Relaxed structures: Fm-3m NaF(100) on R-3m Ca2AsI(10-14)

4 cells of NaF(100) on 1 of Ca2AsI(10-14), with [001] along [1-210]; the film is strained by −1.4% and −3.8% in the plane and +1.1% along its normal. The learned potential PET-MAD placed the film on the substrate, for up to three pairs of terminations. DFT then relaxed up to 6 Å on each side of the interface, with the rest of the substrate held and the rest of the film rigid, and the same atoms of each slab alone.

The interface (6 As, 12 Ca, 32 F, 6 I and 32 Na atoms), relaxed in r2SCAN+rVV10:
88
Lattice="4.372 0 0 0 8.961 0 0 0 48" pbc="T T F"
I 2.186 2.826 6.546
Ca 4.368 5.431 6.581
As 2.182 7.234 6.61
Ca 4.366 0.179 6.858
Ca 2.181 7.485 9.52
As 4.37 0.432 9.742
I 4.372 4.909 9.787
Ca 2.186 2.34 9.942
Ca 0 0.659 12.629
As 2.186 2.562 12.858
I 2.186 7.042 12.858
Ca 0 4.465 13.088
Ca 2.186 2.792 15.757
I 0 0.214 15.986
As 0 4.695 15.986
Ca 2.186 6.598 16.216
Ca 0 4.928 18.874
I 2.186 2.328 19.055
As 2.186 6.818 19.132
Ca 4.371 8.705 19.363
I 4.371 4.426 22.145
Ca 2.185 7.057 22.078
As 4.371 0.037 22.301
Ca 2.185 1.891 22.284
F 2.184 6.639 24.466
F 2.184 2.238 24.584
Na 4.37 6.728 25
Na 2.184 8.892 25.01
Na 4.37 2.131 25.107
Na 2.185 4.457 25.077
F 4.37 4.44 25.4
F 4.37 8.894 25.553
F 4.369 2.204 27.547
F 2.183 4.437 27.531
Na 2.183 2.187 27.589
Na 4.369 4.439 27.579
Na 2.183 6.687 27.598
F 4.369 6.663 27.557
F 2.183 8.918 27.614
Na 4.369 8.909 27.667
F 2.183 2.199 29.895
Na 4.369 2.199 29.898
Na 2.183 4.436 29.887
F 4.369 4.435 29.901
F 2.183 6.674 29.9
Na 4.369 6.672 29.901
Na 2.183 8.917 29.917
F 4.369 8.917 29.938
Na 2.183 2.197 32.219
F 4.369 2.197 32.219
F 2.183 4.437 32.219
Na 4.369 4.437 32.219
Na 2.183 6.678 32.219
F 4.369 6.678 32.219
F 2.183 8.918 32.219
Na 4.369 8.918 32.219
F 2.183 2.197 34.517
Na 4.369 2.197 34.517
Na 2.183 4.437 34.517
F 4.369 4.437 34.517
F 2.183 6.678 34.517
Na 4.369 6.678 34.517
Na 2.183 8.918 34.517
F 4.369 8.918 34.517
Na 2.183 2.197 36.815
F 4.369 2.197 36.815
F 2.183 4.437 36.815
Na 4.369 4.437 36.815
Na 2.183 6.678 36.815
F 4.369 6.678 36.815
F 2.183 8.918 36.815
Na 4.369 8.918 36.815
Na 0.003 2.201 39.13
F 2.19 2.201 39.122
F 0.004 4.441 39.122
Na 2.189 4.441 39.13
Na 0.003 6.682 39.13
F 2.19 6.681 39.122
F 0.004 8.922 39.122
Na 2.189 8.922 39.13
Na 2.183 2.196 41.422
Na 4.369 4.436 41.422
Na 2.183 6.676 41.422
Na 4.369 8.917 41.422
F 4.37 2.196 41.464
F 2.184 4.436 41.464
F 4.37 6.677 41.464
F 2.184 8.917 41.464

The strained slab of Fm-3m NaF(100) alone (32 F and 32 Na atoms), relaxed in r2SCAN+rVV10:
64
Lattice="4.372 0 0 0 8.961 0 0 0 30.24" pbc="T T F"
F 2.183 2.189 7.039
Na 2.183 4.429 7.05
F 4.369 4.429 7.033
F 2.183 6.669 7.041
F 4.369 8.909 7.033
Na 4.369 2.188 7.055
Na 4.369 6.67 7.055
Na 2.183 8.909 7.051
Na 2.182 2.189 9.359
F 4.368 2.189 9.36
F 2.182 4.429 9.359
Na 4.368 4.429 9.351
Na 2.182 6.67 9.359
F 4.368 6.67 9.36
F 2.182 8.91 9.359
Na 4.368 8.909 9.353
F 2.183 2.189 11.671
Na 4.368 2.19 11.671
Na 2.182 4.43 11.669
F 4.369 4.43 11.669
F 2.183 6.67 11.671
Na 4.368 6.67 11.671
Na 2.182 8.91 11.67
F 4.369 8.91 11.67
Na 2.183 2.19 13.982
F 4.369 2.19 13.982
F 2.183 4.43 13.982
Na 4.369 4.43 13.982
Na 2.183 6.67 13.982
F 4.369 6.67 13.982
F 2.183 8.91 13.982
Na 4.369 8.91 13.982
F 2.183 2.19 16.28
Na 4.369 2.19 16.28
Na 2.183 4.43 16.28
F 4.369 4.43 16.28
F 2.183 6.67 16.28
Na 4.369 6.67 16.28
Na 2.183 8.91 16.28
F 4.369 8.91 16.28
Na 2.183 2.19 18.578
F 4.369 2.19 18.578
F 2.183 4.43 18.578
Na 4.369 4.43 18.578
Na 2.183 6.67 18.578
F 4.369 6.67 18.578
F 2.183 8.91 18.578
Na 4.369 8.91 18.578
Na 0.003 2.194 20.893
F 2.19 2.193 20.884
F 0.004 4.434 20.884
Na 2.188 4.434 20.893
Na 0.003 6.674 20.893
F 2.19 6.674 20.884
F 0.004 8.914 20.884
Na 2.188 8.915 20.893
Na 2.183 2.188 23.185
F 4.37 2.189 23.226
F 2.184 4.429 23.226
Na 4.369 4.429 23.185
Na 2.183 6.669 23.185
F 4.37 6.669 23.226
F 2.184 8.909 23.226
Na 4.369 8.909 23.185
